Relaxed structures: amorphous SiO2/HfO2 with an oxide layer of 75% La and 25% Ce

Each slab has the added oxide between SiO2 below and HfO2 above. Learned potentials melted, quenched and relaxed it. DFT then relaxed only its middle, for up to 12 steps.

A slab (Ce2Hf24La6O109Si24), relaxed in r2SCAN:
165
Lattice="10.5 0 0 0 10.5 0 0 0 30" pbc="T T F"
O 7.371 4.934 5.52
O 4.651 5.591 5.492
O 2.756 3.813 5.728
O 6.246 7.569 5.706
O 1.428 1.684 5.767
O 9.384 2.866 5.762
O 9.777 0.232 6.031
Si 6.162 5.963 6.009
O 4.251 1.66 6.194
Si 10.389 1.69 6.335
Si 8.045 3.649 6.348
Si 3.29 5.213 6.311
O 2.093 6.323 6.323
O 6.211 10.37 6.332
Si 2.782 2.344 6.416
O 6.855 2.518 6.372
O 8.3 8.687 6.48
O 0.492 8.458 6.67
Si 6.706 8.83 6.652
Si 5.757 1.38 6.807
Si 9.676 9.382 6.915
Si 1.117 7.121 7.361
O 6.214 5.723 7.614
O 8.59 4.231 7.788
O 3.717 4.89 7.841
O 10.267 6.33 7.847
O 10.495 1.789 7.967
O 2.528 2.356 8.034
O 6.161 8.542 8.149
O 5.701 1.542 8.42
O 9.468 9.701 8.486
Si 9.78 4.975 8.613
Si 5.046 5.304 8.646
O 2.06 7.514 8.633
O 0.676 4.146 8.652
Si 1.121 2.605 8.809
O 5.542 4.05 9.527
O 4.797 6.676 9.508
Si 5.414 8.189 9.536
Si 5.454 2.42 9.78
O 4.383 9.408 9.918
Si 9.616 9.343 10.044
O 9.293 5.041 10.141
Si 1.557 7.777 10.191
O 1.312 2.213 10.342
O 9.065 7.816 10.309
O 0.719 9.152 10.263
O 3.996 2.106 10.357
O 0.718 6.507 10.752
O 6.574 2.092 10.896
O 6.341 8.257 10.875
O 8.891 10.391 10.968
Si 9.399 6.426 11.076
Si 2.66 1.901 11.252
O 2.743 8.06 11.284
Si 3.545 9.483 11.335
O 7.667 6.104 11.438
O 2.623 0.283 11.477
La 7.96 3.704 12.066
Si 6.89 7.339 12.12
La 6.995 0.033 12.197
O 2.62 2.916 12.469
O 9.748 6.075 12.642
O 4.561 9.535 12.617
La 1.343 4.827 12.755
O 7.832 8.362 12.935
O 10.128 3.211 13.134
O 5.749 6.703 13.089
O 8.244 1.497 13.431
O 6.802 4.369 13.802
O 0.313 0.654 13.927
Si 9.716 1.894 13.995
O 2.933 0.153 14.349
Si 4.375 9.885 14.267
Si 6.264 5.772 14.356
O 1.437 6.374 14.405
La 9.735 7.757 14.352
O 5.682 0.293 14.555
Si 1.477 0.25 15.024
O 4.277 8.54 15.114
O 7.426 6.582 15.182
O 4.963 5.474 15.33
O 9.435 2.249 15.552
O 1.031 9.266 15.647
La 2.995 6.934 15.924
O 8.383 9.339 15.911
O 1.434 1.288 16.231
La 7.172 0.906 16.352
O 9.917 7.208 16.638
O 1.31 4.322 17.032
Hf 5.183 4.304 17.017
O 6.867 3.242 17.135
Ce 7.541 7.784 17.079
Hf 0.171 2.511 17.16
O 3.734 3.075 17.314
O 6.021 9.23 17.523
Hf 0.42 9.008 17.61
O 9.434 3.991 17.929
Hf 0.093 5.686 17.858
O 6.436 5.814 17.932
O 9.28 1.225 18.033
O 3.828 5.631 18.038
O 1.563 7.354 17.994
O 1.773 10.049 18.541
O 9.146 9.154 18.63
O 5.7 0.934 18.735
Hf 2.755 3.929 18.829
Hf 7.67 4.295 18.818
O 8.864 6.213 18.846
O 1.25 2.418 18.946
O 5.473 3.961 19.247
Hf 5.441 9.466 19.43
O 1.185 5.274 19.564
O 6.63 7.821 19.675
O 4.054 7.86 19.69
Hf 5.347 6.13 19.752
Hf 8.825 0.889 19.902
Hf 2.055 0.891 19.971
O 7.642 2.557 20.017
Hf 2.202 6.988 20.011
O 3.461 2.511 20.145
Hf 5.451 2.167 20.174
Ce 8.791 7.8 20.309
O 0.416 7.84 20.379
O 7.276 10.22 20.526
O 3.876 10.462 20.536
O 0.155 0.292 20.591
O 7.14 5.328 20.586
O 3.58 5.35 20.562
O 1.984 1.253 22.18
O 5.479 1.251 22.174
O 8.988 1.254 22.172
O 1.985 6.502 22.176
O 5.482 6.502 22.176
O 8.985 6.505 22.174
O 1.983 3.979 22.37
O 5.48 3.981 22.365
O 8.982 3.983 22.367
O 1.985 9.228 22.368
O 5.481 9.23 22.372
O 8.984 9.234 22.368
Hf 0.232 5.099 22.66
Hf 3.731 5.1 22.661
Hf 7.231 5.1 22.66
Hf 3.732 10.349 22.665
Hf 7.232 10.348 22.659
Hf 0.236 10.351 22.661
Hf 1.982 2.515 23.762
Hf 5.48 2.514 23.755
Hf 8.982 2.513 23.755
Hf 1.983 7.764 23.759
Hf 5.482 7.763 23.76
Hf 8.983 7.766 23.756
O 0.232 1.225 24.131
O 3.733 1.226 24.134
O 7.233 1.224 24.125
O 0.233 6.476 24.128
O 3.732 6.475 24.131
O 7.234 6.475 24.128
O 0.23 3.666 24.185
O 3.732 3.667 24.187
O 7.229 3.664 24.181
O 0.233 8.918 24.186
O 3.731 8.916 24.192
O 7.233 8.916 24.185

A slab (Ce2Hf24La6O109Si24), relaxed in r2SCAN:
165
Lattice="10.5 0 0 0 10.5 0 0 0 30" pbc="T T F"
O 0.847 8.879 5.337
O 0.932 1.259 5.553
O 0.265 6.257 5.664
O 2.784 7.264 5.679
Si 1.23 7.497 6.107
Si 0.783 10.255 6.188
O 1.045 3.868 6.258
O 8.918 4.305 6.326
O 5.348 8.243 6.289
O 4.71 5.647 6.417
Si 4.135 7.156 6.536
Si 10.377 4.962 6.571
Si 1.398 2.364 6.682
O 9.794 10.191 6.785
O 8.168 1.87 6.908
O 2.973 2.084 6.983
O 4.761 0.127 7.074
O 6.418 3.913 7.104
O 2.071 10.156 7.207
Si 7.937 3.423 7.281
O 7.31 9.97 7.289
Si 5.804 9.42 7.357
Si 8.584 0.428 7.531
Si 3.33 0.616 7.613
Si 5.347 4.935 7.733
O 1.03 7.616 7.737
O 0.608 2.029 8.063
O 10.328 5.417 8.133
O 3.703 7.353 8.095
O 4.253 4.157 8.642
O 5.888 6.121 8.755
O 8.192 3.64 8.854
Si 0.256 6.779 8.902
O 5.713 8.797 8.861
O 9.165 0.664 9.053
O 3.46 0.611 9.22
Si 4.938 7.411 9.152
Si 10.497 1.601 9.503
O 9.405 7.475 9.52
O 6.589 1.297 9.681
Si 7.176 2.792 9.988
O 1.246 6.503 10.141
Si 4.288 3.948 10.239
O 10.215 2.9 10.342
O 1.208 0.85 10.369
Si 2.77 1.256 10.528
O 3.194 2.81 10.538
O 5.877 3.669 10.482
O 4.715 7.628 10.727
O 8.216 9.462 10.818
Si 9.175 8.165 10.992
Ce 6.237 10.029 11.01
O 3.86 5.229 11.111
O 7.911 2.596 11.44
O 0.173 8.404 11.58
Si 1.103 7.044 11.703
O 3.632 0.62 11.779
Si 4.033 6.642 11.914
O 8.332 7.233 12.062
O 2.606 7.357 12.194
La 9.981 3.941 12.254
O 0.344 5.972 12.581
O 5.941 1.337 12.69
O 1.446 3.168 12.737
Si 7.356 2.193 12.946
O 6.444 8.909 12.904
Si 4.322 1.218 13.162
O 4.945 6.555 13.185
O 8.521 1.137 13.412
Si 7.677 7.907 13.417
O 3.929 2.754 13.505
O 7.293 3.539 13.773
Si 2.438 3.439 13.935
O 8.756 9.003 14.033
O 2.911 4.936 14.327
O 4.057 0.234 14.356
O 7.282 6.887 14.599
Si 8.552 10.497 14.644
La 5.367 4.881 14.759
O 1.833 2.72 15.248
O 7.096 0.268 15.366
La 5.388 8.838 15.48
O 9.539 0.444 15.84
O 4.215 3.373 16.422
La 8.526 5.353 16.364
O 4.662 6.724 16.379
Ce 3.147 1.525 16.455
O 6.78 3.394 16.512
La 2.308 5.756 16.484
O 9.488 3.275 16.619
O 0.028 6.305 16.621
Hf 8.032 1.833 16.714
O 4.447 10.282 16.828
O 1.434 1.724 18.056
O 6.613 1.341 18.16
Hf 5.464 3.429 18.161
O 6.58 5.281 18.181
O 1.38 8.119 18.212
O 6.419 8.565 18.208
La 0.027 10.081 18.153
O 9.128 1.557 18.431
O 1.298 4.869 18.38
O 3.993 5.049 18.447
O 9.134 8.197 18.386
O 4.089 1.678 18.528
O 9.214 4.992 18.602
O 3.972 8.483 18.625
Hf 10.456 3.236 18.696
Hf 5.201 6.821 18.683
Hf 0.008 6.687 18.787
Hf 5.176 10.224 18.79
O 6.678 3.276 19.866
Hf 7.833 8.506 19.923
O 1.527 10.239 19.908
Hf 7.805 1.45 20.011
Hf 2.599 1.545 19.98
Hf 2.647 4.896 20.028
Hf 7.752 5.05 20.009
Hf 2.515 8.426 19.978
O 1.35 3.162 20.205
O 6.631 6.808 20.173
O 6.655 10.239 20.205
O 1.411 6.656 20.275
O 9.152 10.214 20.343
O 9.187 3.189 20.408
O 3.955 6.677 20.412
O 3.965 10.316 20.437
O 3.887 3.272 20.482
O 9.167 6.732 20.463
O 2.775 1.489 22.09
O 8.022 1.487 22.087
O 2.77 4.98 22.092
O 8.02 4.98 22.094
O 2.773 8.479 22.093
O 8.022 8.477 22.092
O 0.048 1.483 22.287
O 5.299 1.482 22.282
O 0.045 4.982 22.296
O 5.297 4.981 22.289
O 0.048 8.48 22.29
O 5.298 8.48 22.287
Hf 4.182 3.231 22.575
Hf 9.433 3.231 22.579
Hf 4.183 6.729 22.576
Hf 9.433 6.731 22.582
Hf 4.186 10.232 22.576
Hf 9.436 10.232 22.574
Hf 1.52 1.482 23.674
Hf 6.77 1.482 23.671
Hf 1.519 4.98 23.679
Hf 6.768 4.98 23.677
Hf 1.519 8.48 23.677
Hf 6.768 8.48 23.675
O 2.811 3.231 24.049
O 2.81 6.73 24.047
O 2.813 10.233 24.046
O 8.062 10.234 24.041
O 0.37 3.23 24.106
O 5.62 3.23 24.1
O 8.062 3.23 24.051
O 0.37 6.733 24.11
O 5.62 6.732 24.103
O 8.06 6.731 24.052
O 0.373 10.232 24.1
O 5.623 10.233 24.1
